Relaxed structures from a DFT study of Cu on Mo's site at the 1/2⟨111⟩ 71° mixed dislocation in Mo (Im-3m)

They can include metastable forms and reference structures, such as a clean host or a free molecule. Learned potentials proposed many of the starting structures, and made any amorphous part.

The defect in the dipole's cell (CuMo608), relaxed in PBEsol with the first 414 atoms held:
609
Lattice="37.2058 0 -0.4518 1.2365 31.0146 0.4354 0 0 8.1315" pbc="T T T"
Mo 36.503 13.11 -0.17
Mo 25.064 1.937 -0.149
Mo 32.927 1.933 -0.083
Mo 28.993 4.07 -0.117
Mo 36.82 4.25 -0.085
Mo 21.181 4.267 -0.144
Mo 25.13 6.333 -0.12
Mo 32.86 6.316 -0.112
Mo 17.371 6.608 -0.111
Mo 28.992 8.49 -0.117
Mo 36.648 8.634 -0.127
Mo 21.357 8.67 -0.1
Mo 32.789 10.741 -0.128
Mo 25.204 10.775 -0.101
Mo 21.506 13.174 -0.055
Mo 13.905 9.036 0.001
Mo 17.725 11.089 -0.047
Mo 14.124 13.567 0.037
Mo 17.855 15.637 0.018
Mo 10.41 11.468 0.111
Mo 10.399 15.875 0.106
Mo 6.924 9.01 0.228
Mo 6.688 13.537 0.182
Mo 2.95 15.581 0.2
Mo 22.271 30.952 0.219
Mo 3.434 6.584 0.337
Mo 3.089 11.046 0.273
Mo 3.693 2.279 0.429
Mo 7.634 4.643 0.438
Mo 38.205 30.953 0.424
Mo 7.77 0.3 0.521
Mo 15.705 0.194 0.643
Mo 11.747 2.535 0.604
Mo 19.779 2.158 0.719
Mo 15.888 4.507 0.737
Mo 11.963 6.821 0.708
Mo 27.685 1.873 0.775
Mo 35.569 2.031 0.842
Mo 31.592 4.093 0.797
Mo 23.794 4.17 0.767
Mo 27.705 6.286 0.785
Mo 35.445 6.386 0.794
Mo 19.969 6.503 0.786
Mo 31.546 8.502 0.784
Mo 23.896 8.584 0.795
Mo 16.336 8.886 0.841
Mo 27.727 10.72 0.792
Mo 35.31 10.815 0.764
Mo 20.198 10.967 0.831
Mo 16.582 13.432 0.902
Mo 5.072 28.987 0.946
Mo 9.275 9.206 1.041
Mo 12.848 11.391 0.952
Mo 9.16 13.642 1.036
Mo 12.898 15.846 0.98
Mo 16.654 17.957 0.961
Mo 9.136 18.08 1.014
Mo 5.331 20.204 1.024
Mo 12.914 20.298 0.997
Mo 16.745 22.435 0.993
Mo 9.094 22.517 1.004
Mo 5.196 24.632 0.994
Mo 12.935 24.733 1.003
Mo 16.847 26.849 1.021
Mo 9.049 26.926 0.991
Mo 12.955 29.146 1.013
Mo 5.542 11.198 1.137
Mo 5.418 15.718 1.07
Mo 6.079 6.699 1.244
Mo 1.978 8.735 1.219
Mo 1.771 13.242 1.159
Mo 2.253 4.361 1.279
Mo 2.436 0.066 1.365
Mo 6.379 2.417 1.367
Mo 10.411 0.344 1.469
Mo 10.405 4.759 1.465
Mo 18.37 0.067 1.57
Mo 22.428 2.039 1.639
Mo 14.434 2.425 1.569
Mo 30.302 1.872 1.702
Mo 26.396 4.1 1.68
Mo 34.199 4.157 1.712
Mo 18.549 4.379 1.656
Mo 30.28 6.28 1.691
Mo 22.553 6.41 1.687
Mo 14.726 6.717 1.691
Mo 26.442 8.519 1.693
Mo 34.1 8.553 1.686
Mo 18.83 8.77 1.719
Mo 30.258 10.707 1.687
Mo 22.694 10.862 1.719
Mo 15.277 11.234 1.798
Mo 19.039 13.299 1.776
Mo 11.562 9.219 1.891
Mo 11.65 13.653 1.893
Mo 7.902 15.827 1.942
Mo 15.384 15.757 1.855
Mo 11.649 18.09 1.903
Mo 15.437 20.244 1.889
Mo 7.852 20.278 1.916
Mo 3.993 22.384 1.915
Mo 11.648 22.529 1.905
Mo 7.78 24.703 1.9
Mo 15.511 24.686 1.909
Mo 3.821 26.769 1.873
Mo 11.648 26.949 1.905
Mo 7.714 29.086 1.871
Mo 15.577 29.082 1.937
Mo 7.973 11.368 1.982
Mo 4.231 13.387 2.03
Mo 4.138 17.908 1.959
Mo 0.83 6.478 2.149
Mo 4.482 8.855 2.097
Mo 0.609 10.919 2.105
Mo 1.02 2.149 2.216
Mo 4.919 4.491 2.198
Mo 8.834 6.815 2.218
Mo 35.532 30.827 2.206
Mo 5.109 0.192 2.293
Mo 9.07 2.532 2.331
Mo 13.05 0.301 2.416
Mo 17.114 2.289 2.507
Mo 13.177 4.653 2.495
Mo 36.503 13.11 2.54
Mo 25.064 1.937 2.562
Mo 32.927 1.933 2.628
Mo 28.993 4.07 2.593
Mo 36.82 4.25 2.625
Mo 21.181 4.267 2.567
Mo 25.13 6.333 2.59
Mo 32.86 6.316 2.599
Mo 17.371 6.608 2.6
Mo 28.992 8.49 2.594
Mo 36.648 8.634 2.584
Mo 21.357 8.67 2.61
Mo 32.789 10.741 2.583
Mo 25.204 10.775 2.61
Mo 13.905 9.036 2.712
Mo 17.725 11.089 2.663
Mo 21.506 13.174 2.656
Mo 14.124 13.567 2.748
Mo 17.855 15.637 2.729
Mo 2.414 28.87 2.735
Mo 10.41 11.467 2.822
Mo 10.399 15.875 2.816
Mo 6.629 18.014 2.839
Mo 14.158 18.044 2.789
Mo 2.826 20.1 2.846
Mo 17.947 20.157 2.78
Mo 10.383 20.311 2.812
Mo 6.541 22.465 2.813
Mo 14.199 22.5 2.805
Mo 2.604 24.541 2.802
Mo 18.088 24.609 2.811
Mo 10.36 24.739 2.807
Mo 6.441 26.862 2.786
Mo 14.244 26.919 2.819
Mo 10.339 29.147 2.796
Mo 6.924 9.01 2.939
Mo 6.688 13.537 2.893
Mo 2.95 15.581 2.911
Mo 18.212 28.98 2.86
Mo 22.271 30.952 2.93
Mo 3.434 6.584 3.047
Mo 3.089 11.046 2.983
Mo 3.693 2.279 3.139
Mo 7.634 4.643 3.148
Mo 38.205 30.953 3.135
Mo 7.77 0.3 3.232
Mo 11.747 2.535 3.315
Mo 15.705 0.194 3.353
Mo 19.779 2.158 3.43
Mo 15.888 4.507 3.448
Mo 11.963 6.821 3.419
Mo 27.685 1.873 3.485
Mo 31.592 4.093 3.508
Mo 23.794 4.17 3.477
Mo 27.705 6.286 3.495
Mo 35.445 6.386 3.505
Mo 19.969 6.503 3.497
Mo 31.546 8.502 3.495
Mo 23.896 8.584 3.505
Mo 27.727 10.72 3.502
Mo 35.31 10.815 3.475
Mo 20.198 10.967 3.542
Mo 35.569 2.031 3.553
Mo 16.336 8.886 3.552
Mo 16.582 13.432 3.612
Mo 12.848 11.391 3.662
Mo 9.16 13.642 3.746
Mo 12.898 15.846 3.691
Mo 16.654 17.957 3.672
Mo 9.136 18.08 3.725
Mo 5.331 20.204 3.735
Mo 12.914 20.298 3.707
Mo 16.745 22.435 3.704
Mo 9.094 22.517 3.714
Mo 5.196 24.632 3.704
Mo 12.935 24.733 3.714
Mo 16.847 26.849 3.732
Mo 9.049 26.926 3.701
Mo 5.072 28.987 3.657
Mo 12.955 29.146 3.724
Mo 9.274 9.205 3.752
Mo 5.542 11.198 3.848
Mo 5.418 15.718 3.78
Mo 1.978 8.735 3.929
Mo 1.771 13.242 3.869
Mo 2.253 4.361 3.99
Mo 6.079 6.699 3.954
Mo 2.436 0.066 4.075
Mo 6.379 2.417 4.078
Mo 10.411 0.344 4.179
Mo 10.405 4.759 4.176
Mo 18.37 0.067 4.28
Mo 22.428 2.039 4.349
Mo 14.434 2.425 4.279
Mo 30.302 1.872 4.413
Mo 26.396 4.1 4.39
Mo 34.199 4.157 4.423
Mo 18.549 4.379 4.367
Mo 30.28 6.28 4.402
Mo 22.553 6.41 4.398
Mo 14.726 6.717 4.402
Mo 26.442 8.519 4.404
Mo 34.1 8.553 4.396
Mo 18.83 8.77 4.429
Mo 30.258 10.707 4.397
Mo 22.694 10.862 4.429
Mo 15.277 11.234 4.509
Mo 19.039 13.299 4.487
Mo 11.562 9.219 4.602
Mo 11.65 13.653 4.603
Mo 15.384 15.757 4.565
Mo 11.649 18.09 4.613
Mo 15.437 20.244 4.6
Mo 7.852 20.278 4.627
Mo 3.993 22.384 4.626
Mo 11.648 22.529 4.616
Mo 7.78 24.703 4.61
Mo 15.511 24.686 4.619
Mo 3.821 26.769 4.584
Mo 11.648 26.949 4.616
Mo 7.714 29.086 4.581
Mo 15.577 29.082 4.647
Mo 7.973 11.368 4.693
Mo 4.231 13.387 4.741
Mo 7.902 15.827 4.653
Mo 4.138 17.908 4.669
Mo 4.482 8.855 4.808
Mo 0.609 10.919 4.816
Mo 1.02 2.149 4.926
Mo 4.919 4.491 4.909
Mo 0.83 6.478 4.86
Mo 8.834 6.815 4.928
Mo 35.532 30.827 4.917
Mo 5.109 0.192 5.004
Mo 9.07 2.532 5.041
Mo 13.05 0.301 5.126
Mo 17.114 2.289 5.218
Mo 13.177 4.653 5.205
Mo 25.064 1.937 5.272
Mo 32.927 1.933 5.338
Mo 28.993 4.07 5.304
Mo 36.82 4.25 5.336
Mo 21.181 4.267 5.277
Mo 25.13 6.333 5.301
Mo 32.86 6.316 5.309
Mo 17.371 6.608 5.31
Mo 28.992 8.49 5.304
Mo 36.648 8.634 5.294
Mo 21.357 8.67 5.321
Mo 32.788 10.741 5.293
Mo 25.204 10.775 5.32
Mo 36.503 13.11 5.251
Mo 13.905 9.036 5.422
Mo 17.725 11.089 5.374
Mo 21.506 13.174 5.366
Mo 17.855 15.637 5.439
Mo 2.414 28.87 5.445
Mo 10.41 11.467 5.532
Mo 14.124 13.567 5.459
Mo 10.399 15.875 5.527
Mo 14.158 18.044 5.5
Mo 17.947 20.157 5.49
Mo 10.383 20.311 5.522
Mo 6.541 22.465 5.524
Mo 14.199 22.5 5.516
Mo 2.604 24.541 5.512
Mo 18.088 24.609 5.522
Mo 10.36 24.739 5.518
Mo 6.441 26.862 5.497
Mo 14.244 26.919 5.529
Mo 10.339 29.147 5.507
Mo 6.924 9.01 5.649
Mo 6.688 13.537 5.603
Mo 2.95 15.581 5.621
Mo 6.629 18.014 5.55
Mo 2.826 20.1 5.556
Mo 18.212 28.98 5.57
Mo 22.271 30.952 5.64
Mo 3.089 11.046 5.694
Mo 3.693 2.279 5.85
Mo 3.434 6.584 5.758
Mo 38.205 30.953 5.845
Mo 7.77 0.3 5.942
Mo 7.634 4.642 5.859
Mo 11.747 2.535 6.025
Mo 15.705 0.194 6.064
Mo 19.779 2.158 6.14
Mo 11.963 6.821 6.129
Mo 27.685 1.873 6.196
Mo 31.592 4.093 6.218
Mo 23.794 4.17 6.188
Mo 15.888 4.507 6.158
Mo 27.705 6.286 6.206
Mo 35.445 6.386 6.215
Mo 19.969 6.503 6.207
Mo 31.546 8.502 6.205
Mo 23.896 8.584 6.216
Mo 27.727 10.72 6.213
Mo 35.31 10.815 6.185
Mo 35.569 2.031 6.263
Mo 16.336 8.886 6.262
Mo 20.198 10.967 6.252
Mo 16.582 13.432 6.323
Mo 12.848 11.39 6.373
Mo 12.898 15.846 6.401
Mo 16.654 17.957 6.382
Mo 9.136 18.08 6.435
Mo 5.331 20.204 6.445
Mo 12.914 20.298 6.418
Mo 16.745 22.435 6.415
Mo 9.094 22.517 6.425
Mo 5.196 24.632 6.415
Mo 12.935 24.733 6.424
Mo 16.847 26.849 6.442
Mo 9.049 26.926 6.412
Mo 5.072 28.987 6.367
Mo 12.955 29.146 6.434
Mo 9.274 9.206 6.463
Mo 9.16 13.642 6.457
Mo 5.418 15.718 6.491
Mo 1.978 8.735 6.64
Mo 5.542 11.198 6.558
Mo 1.771 13.242 6.58
Mo 2.253 4.361 6.7
Mo 6.079 6.699 6.665
Mo 2.436 0.066 6.786
Mo 6.379 2.417 6.789
Mo 10.411 0.344 6.89
Mo 10.405 4.758 6.887
Mo 18.37 0.067 6.991
Mo 14.434 2.425 6.99
Mo 30.302 1.872 7.124
Mo 22.428 2.039 7.06
Mo 26.396 4.1 7.101
Mo 34.199 4.157 7.134
Mo 18.549 4.379 7.078
Mo 30.28 6.28 7.113
Mo 22.553 6.41 7.109
Mo 14.726 6.717 7.113
Mo 26.442 8.519 7.115
Mo 34.1 8.553 7.107
Mo 18.83 8.77 7.14
Mo 30.258 10.707 7.108
Mo 22.694 10.862 7.14
Mo 15.277 11.234 7.22
Mo 19.039 13.299 7.198
Mo 11.562 9.219 7.313
Mo 11.65 13.653 7.314
Mo 15.384 15.757 7.276
Mo 11.649 18.09 7.324
Mo 15.437 20.244 7.311
Mo 7.852 20.278 7.338
Mo 3.993 22.384 7.337
Mo 11.648 22.529 7.327
Mo 7.78 24.703 7.321
Mo 15.511 24.686 7.33
Mo 3.821 26.769 7.295
Mo 11.648 26.949 7.327
Mo 7.714 29.086 7.292
Mo 7.973 11.368 7.404
Mo 7.902 15.827 7.364
Mo 4.138 17.908 7.38
Mo 15.577 29.082 7.358
Mo 4.482 8.855 7.519
Mo 0.609 10.919 7.527
Mo 4.231 13.387 7.452
Mo 1.02 2.149 7.637
Mo 4.919 4.491 7.62
Mo 0.83 6.478 7.571
Mo 8.834 6.815 7.639
Mo 35.532 30.827 7.627
Mo 5.109 0.192 7.715
Mo 13.05 0.301 7.837
Mo 9.07 2.532 7.752
Mo 17.114 2.289 7.929
Mo 13.177 4.653 7.916
Mo 14.158 18.044 8.211
Mo 17.947 20.157 8.201
Mo 10.383 20.311 8.233
Mo 6.541 22.465 8.235
Mo 14.199 22.5 8.227
Mo 2.604 24.541 8.223
Mo 18.088 24.609 8.233
Mo 10.36 24.739 8.229
Mo 6.441 26.862 8.208
Mo 14.244 26.919 8.24
Mo 2.414 28.87 8.156
Mo 10.339 29.147 8.218
Mo 6.629 18.014 8.261
Mo 2.826 20.1 8.267
Mo 18.212 28.98 8.281
Mo 32.736 15.204 -0.158
Mo 28.993 12.931 -0.116
Mo 25.258 15.261 -0.07
Mo 21.601 17.719 0.007
Mo 21.813 22.249 0.062
Mo 25.95 24.278 0.092
Mo 22.104 26.635 0.131
Mo 26.221 28.575 0.228
Mo 30.262 26.252 0.343
Mo 30.229 30.673 0.325
Mo 34.267 28.607 0.426
Mo 35.079 19.837 0.648
Mo 34.573 24.323 0.555
Mo 35.218 15.309 0.716
Mo 31.476 17.389 0.749
Mo 31.506 12.943 0.772
Mo 23.986 13.06 0.825
Mo 27.743 15.174 0.803
Mo 27.776 19.616 0.83
Mo 31.31 21.873 0.752
Mo 20.32 15.509 0.893
Mo 24.059 17.583 0.878
Mo 24.307 22.125 0.932
Mo 20.442 20.052 0.953
Mo 1.452 22.283 1.023
Mo 20.677 24.516 0.998
Mo 1.184 26.657 0.963
Mo 1.66 17.779 1.082
Mo 28.809 24.135 1.127
Mo 24.776 26.493 1.051
Mo 20.867 28.858 1.069
Mo 24.941 30.818 1.149
Mo 28.9 28.469 1.196
Mo 32.871 30.72 1.27
Mo 33.018 26.386 1.367
Mo 36.951 28.742 1.362
Mo 37.543 19.977 1.516
Mo 37.209 24.435 1.454
Mo 37.689 15.441 1.587
Mo 33.943 17.498 1.604
Mo 30.205 19.587 1.646
Mo 33.675 22.026 1.555
Mo 26.483 12.973 1.708
Mo 34.012 13.009 1.657
Mo 30.242 15.151 1.68
Mo 26.516 17.445 1.741
Mo 26.758 21.95 1.713
Mo 22.784 15.379 1.767
Mo 19.134 17.844 1.841
Mo 22.916 19.928 1.827
Mo 19.286 22.35 1.886
Mo 23.288 24.405 1.892
Mo 19.464 26.752 1.93
Mo 27.491 26.337 2.02
Mo 23.538 28.722 1.994
Mo 27.592 30.711 2.088
Mo 31.576 28.489 2.179
Mo 31.804 24.203 2.315
Mo 35.727 26.531 2.306
Mo 36.139 22.169 2.405
Mo 36.401 17.641 2.469
Mo 32.646 19.677 2.508
Mo 29.061 21.823 2.547
Mo 28.993 12.932 2.595
Mo 32.736 15.203 2.554
Mo 25.256 15.257 2.642
Mo 28.993 17.369 2.599
Mo 21.602 17.718 2.719
Mo 25.357 19.773 2.687
Mo 21.812 22.249 2.773
Mo 25.948 24.285 2.801
Mo 22.104 26.635 2.841
Mo 26.222 28.574 2.94
Mo 30.229 30.673 3.036
Mo 30.25 26.261 3.052
Mo 34.265 28.606 3.137
Mo 34.564 24.321 3.263
Mo 35.22 15.308 3.426
Mo 35.079 19.837 3.359
Mo 31.505 12.941 3.482
Mo 23.987 13.061 3.536
Mo 27.74 15.174 3.512
Mo 31.471 17.398 3.453
Mo 27.786 19.622 3.534
Mo 31.32 21.817 3.481
Mo 20.32 15.509 3.603
Mo 24.061 17.581 3.588
Mo 24.319 22.125 3.634
Mo 20.442 20.051 3.662
Mo 1.45 22.282 3.732
Mo 20.678 24.516 3.707
Mo 1.184 26.657 3.673
Mo 1.66 17.779 3.792
Mo 24.777 26.494 3.762
Mo 20.868 28.857 3.779
Mo 28.746 24.2 3.851
Mo 28.901 28.477 3.907
Mo 24.941 30.817 3.859
Mo 32.872 30.722 3.981
Mo 33.014 26.379 4.074
Mo 36.951 28.742 4.072
Mo 37.543 19.976 4.227
Mo 37.207 24.435 4.165
Mo 37.688 15.442 4.298
Mo 33.94 17.497 4.315
Mo 33.674 22.026 4.277
Mo 26.484 12.973 4.42
Mo 34.011 13.01 4.369
Mo 30.243 15.15 4.391
Mo 30.213 19.566 4.377
Mo 26.732 21.957 4.449
Mo 22.783 15.379 4.479
Mo 26.521 17.456 4.456
Mo 22.916 19.93 4.538
Mo 19.135 17.844 4.552
Mo 19.288 22.349 4.597
Mo 23.285 24.406 4.603
Mo 19.465 26.751 4.641
Mo 27.504 26.332 4.747
Mo 23.538 28.722 4.705
Mo 27.594 30.711 4.799
Mo 31.574 28.487 4.887
Mo 31.822 24.203 5.022
Mo 35.728 26.532 5.015
Mo 36.145 22.167 5.113
Mo 36.4 17.64 5.178
Mo 32.647 19.67 5.227
Mo 28.992 12.931 5.304
Mo 32.738 15.2 5.262
Mo 25.256 15.259 5.35
Mo 28.988 17.366 5.308
Mo 29.033 21.785 5.309
Mo 21.602 17.719 5.428
Mo 25.359 19.774 5.398
Mo 21.814 22.248 5.481
Mo 25.946 24.289 5.513
Mo 22.104 26.635 5.551
Mo 26.222 28.575 5.651
Mo 30.231 30.673 5.747
Mo 30.257 26.254 5.774
Mo 34.264 28.605 5.846
Mo 34.569 24.323 5.973
Mo 35.219 15.309 6.137
Mo 35.079 19.834 6.07
Mo 31.506 12.942 6.194
Mo 23.987 13.062 6.247
Mo 27.742 15.174 6.223
Mo 31.474 17.385 6.167
Mo 31.282 21.839 6.224
Mo 20.319 15.508 6.314
Mo 24.058 17.582 6.299
Mo 27.793 19.641 6.27
Mo 20.441 20.052 6.374
Mo 24.304 22.126 6.351
Mo 1.451 22.283 6.444
Mo 20.677 24.515 6.419
Mo 1.184 26.657 6.384
Mo 1.66 17.779 6.503
Mo 24.777 26.494 6.475
Mo 20.867 28.858 6.49
Mo 28.778 24.097 6.579
Mo 28.902 28.47 6.619
Mo 24.941 30.817 6.571
Mo 32.872 30.721 6.691
Mo 33.025 26.388 6.782
Mo 36.951 28.742 6.783
Mo 37.542 19.977 6.937
Mo 37.208 24.434 6.875
Mo 37.688 15.441 7.008
Mo 33.941 17.5 7.026
Mo 33.678 22.025 6.977
Mo 26.483 12.975 7.129
Mo 34.012 13.008 7.08
Mo 30.241 15.15 7.1
Mo 30.221 19.556 7.091
Mo 22.784 15.38 7.188
Mo 26.515 17.445 7.16
Mo 22.915 19.928 7.248
Mo 26.716 21.978 7.164
Mo 19.135 17.844 7.262
Mo 19.285 22.349 7.308
Mo 23.281 24.406 7.314
Mo 27.505 26.318 7.448
Mo 19.464 26.751 7.351
Mo 23.538 28.722 7.415
Mo 27.594 30.71 7.509
Mo 31.576 28.487 7.6
Mo 31.867 24.219 7.729
Mo 35.729 26.533 7.727
Mo 36.141 22.168 7.824
Mo 36.401 17.641 7.889
Mo 32.643 19.679 7.939
Mo 28.989 17.364 8.02
Cu 29.024 21.737 7.977
Mo 25.358 19.776 8.104
